Relaxed surfaces of BaSr3In6Ga2Ge15 (R3)

Miller indices refer to the conventional cell with roughly a = 15.8 Å, c = 19.3 Å. A slab's termination, or an adsorbate's site, needn't be the most stable one. Unless it was free, the lattice is the bulk crystal's, which may come from another functional.

A (10-11) slab (2 Ba, 4 Ga, 30 Ge, 12 In and 6 Sr atoms), relaxed in r2SCAN with the first 21 atoms held:
54
Lattice="11.1713 0 0 0.0993 11.1708 0 0 0 25.6265" pbc="T T F"
Ge 0.227 3.396 10.785
In 0.185 7.808 10.89
Sr 2.915 5.023 11.676
Sr 8.6 4.982 11.763
Ba 0.135 0.134 12.107
Ge 8.064 1.561 12.147
In 7.909 10.088 12.099
Ge 3.532 1.356 12.202
In 5.761 2.791 12.189
Ge 5.642 8.739 12.157
Ge 3.497 9.984 12.182
Ge 0.272 3.529 13.328
Ge 0.258 8.062 13.534
Ga 9.339 2.352 14.092
Ga 2.276 2.256 14.21
In 5.784 7.117 14.245
Ge 9.377 9.281 14.199
Ge 5.783 4.438 14.315
Ga 2.222 9.32 14.307
In 0.291 5.759 14.764
Sr 5.148 10.898 14.847
Ge 7.71 8.5 8.003
Ge 3.687 8.587 8.135
In 2.641 6.138 8.263
In 9.006 6.2 8.341
Ge 1.911 0.131 8.484
Ge 3.89 3.763 8.622
Ge 7.713 3.785 8.576
In 10.42 0.102 8.762
Ge 0.262 5.565 9.485
Sr 5.296 10.895 9.575
In 5.803 7.317 9.769
Ge 9.178 9.161 9.889
Ga 2.428 2.141 10.015
Ge 9.195 2.297 10.002
Ge 5.802 4.514 10.06
Ge 2.259 9.346 10.076
Ge 9.996 0.226 15.488
Ge 7.945 3.913 15.491
Ge 1.407 0.248 15.597
Ge 3.691 3.778 15.645
Ge 8.042 7.732 15.633
Ge 3.636 7.847 15.822
Ge 2.366 5.752 16.617
Ge 9.266 5.753 16.576
Sr 11.181 3.037 16.749
Sr 0.108 8.493 16.754
In 7.117 1.93 17.145
Ge 4.567 2.377 17.546
In 7.164 9.575 17.454
Ba 5.653 5.729 17.564
In 3.215 0.135 17.688
Ge 9.037 0.222 17.844
Ge 4.545 8.978 17.954

A (10-11) slab (2 Ba, 4 Ga, 30 Ge, 12 In and 6 Sr atoms), relaxed in r2SCAN with the first 21 atoms held:
54
Lattice="11.1713 0 0 0.0993 11.1708 0 0 0 25.6265" pbc="T T F"
Ge 0.227 3.396 10.785
In 0.185 7.808 10.89
Sr 2.915 5.023 11.676
Sr 8.6 4.982 11.763
Ba 0.135 0.134 12.107
Ge 8.064 1.561 12.147
In 7.909 10.088 12.099
Ge 3.532 1.356 12.202
In 5.761 2.791 12.189
Ge 5.642 8.739 12.157
Ge 3.497 9.984 12.182
Ge 0.272 3.529 13.328
Ge 0.258 8.062 13.534
Ga 9.339 2.352 14.092
Ga 2.276 2.256 14.21
In 5.784 7.117 14.245
Ge 9.377 9.281 14.199
Ge 5.783 4.438 14.315
Ga 2.222 9.32 14.307
In 0.291 5.759 14.764
Sr 5.148 10.898 14.847
Ge 7.699 8.46 8.017
Ge 3.686 8.587 8.139
In 2.641 6.133 8.268
In 9.016 6.167 8.333
Ge 1.896 0.115 8.507
Ge 3.879 3.761 8.64
Ge 7.718 3.763 8.584
In 10.404 0.075 8.765
Ge 0.262 5.565 9.486
Sr 5.304 10.888 9.583
In 5.789 7.296 9.78
Ge 9.164 9.142 9.897
Ga 2.43 2.137 10.013
Ge 9.205 2.287 10.011
Ge 5.799 4.507 10.05
Ge 2.261 9.333 10.084
Ge 10 0.232 15.482
Ge 7.947 3.911 15.482
Ge 1.412 0.246 15.592
Ge 8.056 7.719 15.631
Ge 3.701 3.77 15.659
Ge 3.644 7.853 15.815
Ge 9.279 5.744 16.583
Ge 2.377 5.756 16.605
Sr 0.035 3.042 16.754
Sr 0.106 8.489 16.755
In 7.094 1.949 17.156
In 7.208 9.579 17.432
Ge 4.551 2.454 17.636
Ba 5.67 5.752 17.565
In 3.225 0.185 17.684
Ge 9.039 0.246 17.838
Ge 4.581 9.036 17.888

A (10-11) slab (2 Ba, 4 Ga, 30 Ge, 12 In and 6 Sr atoms), relaxed in r2SCAN with the first 19 atoms held:
54
Lattice="11.1713 0 0 0.0993 11.1708 0 0 0 26.4338" pbc="T T F"
Ge 5.736 4.358 11.518
Ga 2.335 2.102 11.637
Ge 9.264 2.208 11.612
In 5.75 7.11 11.579
Ge 9.296 9.213 11.568
Ge 2.29 9.258 11.599
Ge 0.227 3.396 12.319
In 0.185 7.808 12.424
Sr 2.915 5.023 13.21
Sr 8.6 4.982 13.297
Ba 0.135 0.134 13.641
In 7.909 10.088 13.633
Ge 3.532 1.356 13.737
Ge 8.064 1.561 13.681
In 5.761 2.791 13.723
Ge 5.642 8.739 13.691
Ge 3.497 9.984 13.716
Ge 0.272 3.529 14.862
Ge 0.258 8.062 15.068
Ge 8.922 0.23 7.469
Ge 4.518 9.101 7.822
Ge 4.5 2.543 7.959
In 7.115 9.724 8.137
In 3.265 0.238 8.27
In 7.038 1.825 8.329
Ba 5.714 5.808 8.312
In 2.438 5.779 9.736
In 9.202 5.781 9.808
In 10.002 0.101 9.952
Ge 3.786 8.086 9.973
Ge 7.829 7.987 10.062
Ge 3.824 3.481 10.156
Ge 7.744 3.596 10.247
Ge 1.549 0.147 10.317
Ge 0.263 5.534 11.146
Sr 5.264 11.054 11.179
Ga 2.264 2.164 15.723
Ga 9.354 2.268 15.658
Ge 5.819 4.545 15.807
Ga 2.266 9.317 15.837
Ge 9.387 9.341 15.777
In 5.653 7.232 15.993
In 0.085 5.768 16.292
Sr 4.899 10.92 16.323
Ge 8.297 4.429 16.583
Ge 8.314 7.223 16.743
Ge 3.722 3.839 16.917
Ge 2.722 5.989 17.049
Ge 1.436 0.228 17.151
Ge 10.005 0.216 17.209
Ge 3.663 8.145 17.652
Sr 0.113 2.94 18.085
Sr 0.252 8.578 18.178
Ge 9.439 5.75 18.454

A (10-11) slab (2 Ba, 4 Ga, 30 Ge, 12 In and 6 Sr atoms), relaxed in r2SCAN with the first 19 atoms held:
54
Lattice="11.1713 0 0 0.0993 11.1708 0 0 0 26.4338" pbc="T T F"
Ge 5.736 4.358 11.518
Ga 2.335 2.102 11.637
Ge 9.264 2.208 11.612
In 5.75 7.11 11.579
Ge 9.296 9.213 11.568
Ge 2.29 9.258 11.599
Ge 0.227 3.396 12.319
In 0.185 7.808 12.424
Sr 2.915 5.023 13.21
Sr 8.6 4.982 13.297
Ba 0.135 0.134 13.641
In 7.909 10.088 13.633
Ge 3.532 1.356 13.737
Ge 8.064 1.561 13.681
In 5.761 2.791 13.723
Ge 5.642 8.739 13.691
Ge 3.497 9.984 13.716
Ge 0.272 3.529 14.862
Ge 0.258 8.062 15.068
Ge 8.791 0.268 7.582
Ge 4.352 2.705 7.831
Ge 4.455 9.111 7.794
In 7.022 9.72 8.155
In 3.304 0.31 8.265
In 6.845 1.863 8.296
Ba 5.678 5.831 8.293
In 2.411 5.794 9.771
In 9.15 5.761 9.814
In 10.017 0.108 9.978
Ge 3.761 8.083 9.962
Ge 7.821 7.997 10.062
Ge 3.799 3.511 10.161
Ge 7.716 3.56 10.232
Ge 1.567 0.149 10.315
Ge 0.218 5.536 11.152
Sr 5.281 10.949 11.167
Ga 2.279 2.19 15.721
Ga 9.349 2.294 15.654
Ge 5.805 4.522 15.82
Ga 2.277 9.295 15.838
Ge 9.391 9.341 15.785
In 5.649 7.208 15.969
In 0.084 5.77 16.284
Sr 4.878 10.938 16.331
Ge 8.251 4.405 16.612
Ge 8.301 7.231 16.76
Ge 3.712 3.849 16.968
Ge 1.414 0.221 17.107
Ge 2.692 5.989 17.137
Ge 10.031 0.224 17.173
Ge 3.692 8.152 17.655
Sr 0.162 2.965 18.077
Sr 0.269 8.545 18.18
Ge 9.429 5.74 18.442

A (3-2-12) slab (6 Ba, 12 Ga, 90 Ge, 36 In and 18 Sr atoms), relaxed in r2SCAN with the first 54 atoms held:
162
Lattice="15.8686 0 0 -0.1397 19.2913 0 0 0 28.9501" pbc="T T F"
In 10.704 0.254 12.454
In 4.261 7.964 12.609
Ge 5.859 10.029 12.567
Ba 8.124 12.746 12.747
Ba 8.244 3.081 12.775
Sr 11.328 8.104 12.811
Ge 8.134 16.294 12.778
Ge 11.984 17.32 12.847
Ge 8.136 6.673 12.904
Ga 8.139 9.182 12.914
Sr 3.357 17.767 12.944
Ge 8.034 18.754 12.854
Ge 10.487 15.348 12.973
Ge 5.782 5.795 13.065
Sr 13.54 14.231 13.273
Sr 1.892 5.322 13.475
In 11.697 4.323 13.596
Ge 14.339 4.693 13.686
In 4.784 14.053 13.665
Ge 0.353 8.437 13.891
Ge 15.166 10.719 14.015
Ge 0.21 17.976 13.956
Ge 1.332 0.955 14.081
Ge 2.224 14.54 14.082
Ge 5.31 1.755 14.378
Ge 5.259 11.527 14.447
Ge 11.251 1.866 14.486
Ga 11.139 11.528 14.462
Ge 9.7 5.861 14.703
Ge 6.827 15.411 14.688
Ge 2.7 8.3 14.793
In 13.562 17.867 14.891
Ge 7.281 0.327 15.024
In 15.285 2.579 14.952
Ge 9.102 10.141 15.048
In 1.183 12.31 15.059
Ge 10.612 13.927 15.083
In 5.751 4.271 15.269
In 14.659 6.753 15.319
Ge 3.233 10.631 15.524
Ge 1.578 16.477 15.488
Ga 3.278 0.904 15.579
Ge 13.228 1.067 15.61
Sr 9.615 17.306 15.563
Sr 5.99 8.559 15.722
Ge 13.232 10.683 15.653
Ge 7.28 11.652 15.985
Ge 8.289 4.389 16.149
Ga 8.289 14.01 16.08
In 9.229 1.878 16.2
In 6.057 17.42 16.167
In 10.14 8.025 16.264
Ge 12.806 8.317 16.458
Ge 3.463 17.861 16.496
Ge 14.035 3.716 7.51
Ge -0.012 9.713 8.001
Ge 0.591 19.176 7.955
Ge 4.327 10.3 8.114
Ge -0.077 12.208 8.148
In 2.629 12.32 8.126
In 12.613 1.562 8.17
Ba 0.197 6.392 8.214
Ge 2.54 8.597 8.27
Ba 0.102 15.773 8.404
Ga 15.757 2.201 8.606
Ge 6.312 17.815 8.676
Sr 12.632 11.515 8.824
Sr 3.89 1.184 8.904
Ge 14.183 19.139 9.16
Ge 10.091 8.241 9.252
Ge 7.272 4.314 9.414
In 3.885 16.987 9.356
In 12.547 7.402 9.517
Ge 8.191 11.641 9.511
Ge 9.096 13.829 9.517
Ge 13.286 4.828 9.646
Ge 8.176 2.096 9.657
Sr 6.802 8.539 9.7
Ge 3.085 14.496 9.701
Ge 13.17 14.541 9.716
Sr 9.356 18.063 9.68
Ge 10.632 1.836 10.095
Ge 14.632 8.934 10.098
In 7.066 15.584 10.206
Ge 1.713 18.555 10.189
Ga 3.102 5.046 10.306
In 5.456 11.548 10.254
Ge 1.097 3.588 10.422
In 9.233 5.923 10.457
Ge 15.122 13.074 10.506
Ge 2.607 7.435 10.575
In 6.578 0.193 10.821
In 13.621 17.029 10.755
Ge 11.235 4.153 10.882
Ge 9.608 10.091 10.915
Sr 1.525 10.482 10.899
Ge 5.342 4.211 11.046
Ga 11.116 13.837 10.959
Ge 5.086 14.051 11.022
Ge 15.163 5.129 11.357
Ga 0.242 7.506 11.528
In 1.247 14.592 11.627
In 2.156 1.545 11.722
In 13.981 10.919 11.729
Ge 0.306 17.102 11.65
Sr 13.766 2.001 11.826
Ge 4.848 1.892 11.941
Ge 11.402 11.509 11.966
In 2.803 6.675 16.995
Ba 0.342 9.457 17.149
Sr 3.508 14.319 17.135
Ge 13.862 16.495 17.139
In 12.119 14.495 17.187
Ba 0.178 19.115 17.241
Ge 0.307 3.386 17.369
Ge 4.167 4.381 17.356
Sr 11.287 4.467 17.384
Ge 0.23 5.888 17.411
Ge 0.191 13.07 17.451
Ga 0.311 15.59 17.462
Ge 2.641 2.406 17.565
Ge 13.685 12.261 17.597
Sr 10.04 11.724 17.789
Sr 5.675 1.292 17.854
In 3.761 10.673 18.204
In 12.875 1.162 18.303
Ge 6.457 10.983 18.312
Ge 8.449 14.836 18.426
Ge 8.271 5.176 18.529
Ge 9.115 7.526 18.639
Ge 7.256 17.024 18.557
Ge 10.27 1.768 18.755
Ge 13.243 8.279 18.964
Ga 3.164 18.079 19.041
In 9.275 18.641 19.041
Ge 11.275 16.775 19.108
Ge 3.373 8.191 19.155
Ge 13.43 17.971 19.166
In 5.727 5.447 19.31
Ge 1.65 12.138 19.302
Ge 15.04 2.439 19.367
Ge 15.165 6.751 19.571
In 6.879 8.616 19.633
In 6.625 13.307 19.561
Ge 10.655 14.468 19.587
Ge 1.166 16.629 19.602
Ge 3.061 1.228 19.801
Sr 2.067 4.744 19.803
Ga 11.251 7.028 19.762
In 14.082 10.707 19.791
Ge 5.129 16.681 19.771
Sr 14.292 14.774 19.899
In 13.746 4.547 20.213
Ge 9.298 3.561 20.255
Ga 0.682 0.724 20.378
In 1.066 8.614 20.521
In 2.354 14.428 20.493
Ge 11.298 4.914 20.874
Ge 15.269 17.829 20.94
Ge 4.892 7.382 21.004
Ge 4.909 14.66 20.988
Ge 0.407 11.12 21.28

A (11-23) slab (6 Ba, 12 Ga, 90 Ge, 36 In and 18 Sr atoms), relaxed in r2SCAN with the first 66 atoms held:
162
Lattice="11.1713 0 0 -0.0993 24.8906 0 0 0 30.6636" pbc="T T F"
In 6.969 20.842 12.318
Ge 4.291 20.853 12.391
Sr 10.882 9.346 12.625
Sr 10.745 21.71 12.555
Ge 3.564 23.261 12.699
Ge 7.695 23.418 12.711
Ge 5.585 24.791 12.737
Ba 0.036 14.892 12.913
In 5.65 4.911 13.253
Ge 7.792 6.472 13.278
Ge 3.563 6.593 13.286
Ge 4.309 8.968 13.513
In 7.062 9.005 13.562
Sr 4.949 12.253 13.756
Ga 2.236 17.558 13.796
Ge 9.165 17.627 13.881
In 0.191 0.08 14.12
Ge 3.432 15.345 14.052
Ge 7.965 15.485 14.212
In 0.086 4.46 14.252
Ge 9.915 11.999 14.45
Ge 3.681 19.51 14.43
Ge 1.288 11.909 14.518
Ge 7.651 19.461 14.523
Ge 2.232 23.51 14.841
Ge 9.072 23.544 14.814
In 5.685 1.144 15.11
Ge 9.196 5.848 15.136
Ge 2.191 5.84 15.189
In 5.662 15.99 15.335
Ge 0.128 17.517 15.259
Ge 8.689 10.062 15.395
In 2.743 9.922 15.501
Ba 5.657 22.33 15.466
Ge 0.159 2.199 15.645
Ge 5.542 3.733 15.646
Ga 2.177 13.939 15.746
Ga 9.24 14.087 15.78
Ge 5.637 18.659 15.769
In 2.186 21.106 16.023
In 9.157 21.08 16.039
Ge 7.914 0.223 16.3
Ge 3.565 0.119 16.443
Sr 4.958 7.212 16.385
In 10.058 8.021 16.356
Ge 1.534 7.836 16.502
Ge 0.172 15.293 16.499
Ge 0.111 19.579 16.635
Ge 3.398 4.26 16.774
In 7.81 4.379 16.831
Ge 9.278 2.139 17.032
Ga 2.123 2.059 17.115
Sr 8.501 17.338 17.113
Sr 2.816 17.434 17.112
In 7.068 10.859 17.331
Ge 4.39 10.87 17.404
Sr 10.844 11.728 17.569
Sr 10.882 24.254 17.639
Ge 3.664 13.278 17.712
Ge 7.794 13.436 17.724
Ge 5.684 14.808 17.75
Ba 0.135 4.909 17.926
In 5.65 19.819 18.266
Ge 7.792 21.38 18.292
Ge 3.563 21.501 18.3
Ge 4.309 23.876 18.526
Ge 8.521 16.019 7.552
Ba 0.041 24.804 8.133
In 7.385 18.335 8.436
In 6.24 15.089 8.567
Ge 3.491 0.091 8.749
Ge 4.179 16.8 8.658
Ge 4.751 19.087 8.714
Ge 7.935 0.251 8.892
Ga 2.585 2.315 9.248
Ge 8.976 2.428 9.289
In 0.25 9.475 9.348
Ge 8.987 8.507 9.542
Ge 2.721 8.567 9.508
In 0.134 14.45 9.465
Ge 9.99 21.898 9.585
Ge 3.66 4.423 9.664
Sr 5.162 22.447 9.667
Ge 1.176 21.877 9.791
Ge 7.831 4.377 9.952
Ge 9.128 15.884 10.014
Ge 2.318 15.959 10.098
In 5.628 1.009 10.164
Ge 0.18 2.578 10.206
Ge 8.502 20.043 10.236
In 2.741 19.845 10.324
Ba 5.776 7.244 10.384
In 5.692 11.093 10.51
Ge 0.145 11.982 10.493
Ge 5.497 13.681 10.712
Ga 2.122 24.014 10.727
Ga 9.137 24.025 10.704
Ge 5.649 3.588 10.889
In 2.194 6.34 10.95
In 9.335 6.312 11.071
Ge 8.002 10.078 11.22
In 9.965 18.071 11.299
Ge 3.414 10.061 11.438
Ge 0.178 0.415 11.497
Ge 1.46 17.845 11.458
Ge 0.207 4.654 11.573
Ge 3.327 14.301 11.719
In 7.796 14.366 11.787
Ge 9.279 12.113 11.927
Sr 4.97 17.443 11.978
Ga 2.041 12.081 12.071
Sr 8.343 1.899 12.451
Sr 2.801 2.744 12.712
In 7.115 23.947 18.637
Ga 2.29 7.607 18.79
Ge 9.303 7.732 18.895
Sr 4.877 2.293 19.02
Ge 3.511 5.412 19.041
In 0.16 15.075 19.073
Ge 8.094 5.591 19.154
Ge 10.023 1.968 19.447
Ge 3.852 9.463 19.425
In 0.03 19.38 19.359
Ge 1.403 1.875 19.526
Ge 7.705 9.483 19.599
Ge 2.306 13.467 19.789
Ge 9.17 13.505 19.847
In 5.781 6.225 20.199
Ge 9.102 20.754 20.247
In 5.473 15.804 20.313
Ge 2.168 20.759 20.251
Ge 0.215 7.572 20.35
Ba 5.719 12.263 20.387
Ge 5.614 18.445 20.494
In 1.935 10.926 20.65
In 2.623 24.637 20.582
Ge 8.85 24.863 20.551
Ga 2.229 3.999 20.719
Ga 9.328 4.14 20.743
Ge 0.098 17.09 20.789
In 9.535 10.934 20.919
Ge 5.737 8.839 21.07
Sr 5.063 21.989 21.06
Ge 8.037 15.203 21.243
In 10.54 22.788 21.169
Ga 2.449 16.705 21.496
In 8.085 18.661 21.52
Ge 3.432 18.942 21.452
Ge 0.276 5.373 21.714
Ge 3.546 14.48 21.828
Sr 2.938 7.265 21.89
Sr 8.605 7.044 22.009
In 7.186 1.35 22.144
Sr 0.228 14.147 22.134
Ge 1.834 22.509 22.055
Ge 6.011 4.448 22.215
Ge 0.252 9.452 22.161
Ge 4.584 0.715 22.343
Ge 4.042 3.067 22.255
Sr 11.074 2.232 22.38
Ge 9.474 16.682 22.618
Ge 8.192 3.677 23.017

A (11-23) slab (6 Ba, 12 Ga, 90 Ge, 36 In and 18 Sr atoms), relaxed in r2SCAN with the first 66 atoms held:
162
Lattice="11.1713 0 0 -0.0993 24.8906 0 0 0 30.6636" pbc="T T F"
In 6.969 20.842 12.318
Ge 4.291 20.853 12.391
Sr 10.882 9.346 12.625
Sr 10.745 21.71 12.555
Ge 3.564 23.261 12.699
Ge 7.695 23.418 12.711
Ge 5.585 24.791 12.737
Ba 0.036 14.892 12.913
In 5.65 4.911 13.253
Ge 7.792 6.472 13.278
Ge 3.563 6.593 13.286
Ge 4.309 8.968 13.513
In 7.062 9.005 13.562
Sr 4.949 12.253 13.756
Ga 2.236 17.558 13.796
Ge 9.165 17.627 13.881
In 0.191 0.08 14.12
Ge 3.432 15.345 14.052
Ge 7.965 15.485 14.212
In 0.086 4.46 14.252
Ge 9.915 11.999 14.45
Ge 3.681 19.51 14.43
Ge 1.288 11.909 14.518
Ge 7.651 19.461 14.523
Ge 2.232 23.51 14.841
Ge 9.072 23.544 14.814
In 5.685 1.144 15.11
Ge 9.196 5.848 15.136
Ge 2.191 5.84 15.189
In 5.662 15.99 15.335
Ge 0.128 17.517 15.259
Ge 8.689 10.062 15.395
In 2.743 9.922 15.501
Ba 5.657 22.33 15.466
Ge 0.159 2.199 15.645
Ge 5.542 3.733 15.646
Ga 2.177 13.939 15.746
Ga 9.24 14.087 15.78
Ge 5.637 18.659 15.769
In 2.186 21.106 16.023
In 9.157 21.08 16.039
Ge 7.914 0.223 16.3
Ge 3.565 0.119 16.443
Sr 4.958 7.212 16.385
In 10.058 8.021 16.356
Ge 1.534 7.836 16.502
Ge 0.172 15.293 16.499
Ge 0.111 19.579 16.635
Ge 3.398 4.26 16.774
In 7.81 4.379 16.831
Ge 9.278 2.139 17.032
Ga 2.123 2.059 17.115
Sr 8.501 17.338 17.113
Sr 2.816 17.434 17.112
In 7.068 10.859 17.331
Ge 4.39 10.87 17.404
Sr 10.844 11.728 17.569
Sr 10.882 24.254 17.639
Ge 3.664 13.278 17.712
Ge 7.794 13.436 17.724
Ge 5.684 14.808 17.75
Ba 0.135 4.909 17.926
In 5.65 19.819 18.266
Ge 7.792 21.38 18.292
Ge 3.563 21.501 18.3
Ge 4.309 23.876 18.526
Ge 8.517 16.032 7.557
Ba 0.028 24.815 8.136
In 7.383 18.348 8.445
In 6.237 15.097 8.57
Ge 4.179 16.808 8.663
Ge 4.74 19.099 8.696
Ge 3.486 0.108 8.77
Ge 7.922 0.247 8.909
Ga 2.567 2.33 9.251
Ge 8.966 2.431 9.263
In 0.221 9.511 9.343
Ge 8.973 8.507 9.538
In 0.128 14.473 9.457
Ge 3.662 4.438 9.623
Ge 2.661 8.553 9.561
Ge 9.983 21.913 9.557
Sr 5.193 22.477 9.665
Ge 1.172 21.889 9.795
Ge 7.824 4.366 9.962
Ge 9.118 15.895 10.022
Ge 2.319 15.968 10.103
In 5.622 1.026 10.167
Ge 0.163 2.584 10.191
Ge 8.509 20.054 10.242
In 2.741 19.86 10.323
Ba 5.751 7.225 10.365
In 5.686 11.086 10.51
Ge 0.139 12.004 10.491
Ge 5.493 13.677 10.711
Ga 2.112 24.017 10.738
Ga 9.141 24.021 10.71
Ge 5.638 3.61 10.867
In 2.184 6.302 10.966
In 9.323 6.309 11.063
Ge 8 10.075 11.219
In 9.966 18.08 11.304
Ge 3.401 10.059 11.443
Ge 0.172 0.426 11.498
Ge 1.461 17.854 11.461
Ge 0.18 4.647 11.578
Ge 3.325 14.303 11.72
In 7.789 14.367 11.789
Ge 9.275 12.117 11.925
Sr 4.962 17.455 11.972
Ga 2.036 12.088 12.069
Sr 8.345 1.904 12.415
Sr 2.807 2.749 12.646
In 7.109 23.946 18.631
Ga 2.295 7.604 18.784
Ge 9.299 7.733 18.893
Sr 4.898 2.298 18.964
Ge 3.518 5.414 19.041
In 0.16 15.07 19.068
Ge 8.091 5.589 19.158
Ge 10.026 1.974 19.447
Ge 3.863 9.459 19.419
In 0.008 19.391 19.365
Ge 1.406 1.885 19.524
Ge 7.711 9.493 19.604
Ge 2.3 13.471 19.784
Ge 9.167 13.527 19.844
In 5.781 6.225 20.214
Ge 0.217 7.568 20.338
In 5.453 15.802 20.312
Ge 2.161 20.76 20.253
Ge 9.079 20.773 20.272
Ba 5.719 12.28 20.407
Ge 5.565 18.437 20.488
Ge 8.842 24.872 20.54
In 1.929 10.924 20.623
In 2.614 24.635 20.568
Ga 2.233 4.007 20.72
Ga 9.336 4.146 20.751
Ge 0.086 17.09 20.768
In 9.524 10.969 20.922
Ge 5.741 8.841 21.072
Sr 5.076 21.94 21.059
In 10.526 22.799 21.177
Ge 7.989 15.144 21.3
Ga 2.44 16.75 21.489
In 8.032 18.668 21.521
Ge 3.431 18.99 21.538
Ge 0.288 5.378 21.724
Ge 3.523 14.509 21.814
Sr 2.927 7.318 21.885
Sr 8.618 7.064 22.006
Ge 1.823 22.522 22.045
Ge 0.243 9.464 22.13
Sr 0.232 14.173 22.137
In 7.23 1.367 22.165
Ge 4.06 3.063 22.231
Ge 6.035 4.453 22.235
Ge 4.627 0.73 22.256
Sr 11.09 2.231 22.382
Ge 9.444 16.683 22.571
Ge 8.221 3.693 23.041

A (11-20) slab (4 Ba, 8 Ga, 60 Ge, 24 In and 12 Sr atoms), relaxed in r2SCAN with the first 55 atoms held:
108
Lattice="11.1713 0 0 0.1985 15.8674 0 0 0 32.2476" pbc="T T F"
In 0.291 13.849 12.175
In 5.761 9.929 12.436
Sr 4.958 5.789 12.557
Ge 0.272 11.255 12.725
Ge 5.783 12.595 12.786
Ge 8.064 9.026 13.272
Ge 2.431 14.997 13.33
Ge 9.271 14.961 13.306
Ge 3.532 8.919 13.456
Ge 3.563 3.049 14.132
Ga 9.339 10.957 14.097
Ge 7.893 13.007 14.096
Ba 5.657 0.099 14.249
Ge 7.792 3.079 14.249
Ge 9.196 5.039 14.249
Ge 2.191 5.092 14.239
Ba 0.135 7.983 14.249
Ga 2.276 10.972 14.249
Ge 3.763 13.046 14.249
In 7.81 7.114 15.1
In 2.186 1.016 15.231
Ge 3.398 7.098 15.232
In 9.157 1.04 15.251
In 5.65 3.553 15.737
In 0.086 4.644 15.845
Sr 10.943 13.405 15.764
Ge 5.542 6.196 16.091
Ge 0.111 2.083 16.483
Sr 5.049 9.624 16.481
Ge 10.014 10.362 16.501
Ge 1.387 10.456 16.564
Ge 4.49 13.522 16.63
In 7.168 13.456 16.663
Ge 9.278 8.019 17.159
Ga 2.123 8.123 17.208
Ge 3.681 0.016 17.252
Ge 7.651 0.119 17.269
Ge 0.159 6.685 17.545
Ge 5.637 1.556 17.632
Ge 8.788 11.875 18.036
In 2.843 12.021 18.134
Sr 2.816 3.219 18.365
Sr 8.501 3.251 18.456
In 5.685 6.514 18.715
Ge 0.128 1.437 18.877
Ge 9.165 0.095 19.212
Ge 7.914 7.935 19.209
Ga 2.236 0.037 19.304
Ge 3.565 8.104 19.262
Sr 10.981 9.478 19.597
In 7.161 10.475 19.622
Ge 4.409 10.44 19.673
In 10.157 13.436 19.664
Ge 1.633 13.634 19.793
In 0.191 5.915 20.04
Ge 1.307 2.619 8.519
Ge 4.462 5.736 8.833
Sr 0.208 5.667 8.974
In 7.039 6.327 8.983
Ge 8.094 8.767 8.97
Sr 5.894 1.236 9.165
Ge 9.216 0.199 9.33
Ge 10.173 2.462 9.319
Ge 11.312 14.481 9.549
Ga 1.599 0.39 9.597
Ge 5.8 9.635 9.726
Ge 4.102 7.867 9.832
Ge 8.518 4.175 9.949
In 2.881 4.042 10.229
In 5.781 14.188 10.62
Ge 0.246 9.628 10.769
Sr 3.049 11.224 10.83
Sr 8.587 11.449 10.854
Ge 9.3 8.231 11.173
Ge 3.466 0.112 11.304
Ge 7.776 0.009 11.352
Ga 2.172 8.067 11.438
Ge 4.344 2.474 11.813
In 7.124 2.683 11.769
In 9.887 5.612 11.822
Ge 1.485 5.696 11.899
Sr 10.987 1.478 12.242
Sr 4.899 13.962 20.256
In 5.669 1.971 20.362
Ge 0.076 3.307 20.603
Ge 5.953 4.651 20.634
Ge 8.038 1.097 21.2
Ge 9.154 6.971 21.159
Ge 2.368 7.079 21.156
Ge 3.432 0.906 21.333
Ge 3.621 4.971 21.36
Ga 2.286 3.034 21.725
Ga 9.041 3.277 21.762
Ba 5.808 8.036 21.974
Ge 3.662 10.915 21.988
Ge 2.401 13.053 22.112
Ba 0.293 15.817 22.108
Ge 7.966 10.899 22.179
Ge 9.341 12.952 22.191
Ge 7.744 5.256 22.382
In 7.585 14.883 22.704
In 9.634 8.937 22.943
In 2.006 9.015 22.942
In 5.794 11.945 23.275
Ge 3.381 15.118 23.255
In 0.305 11.967 23.426
Ge 5.543 14.385 24.2
Ge 0.249 9.659 24.744
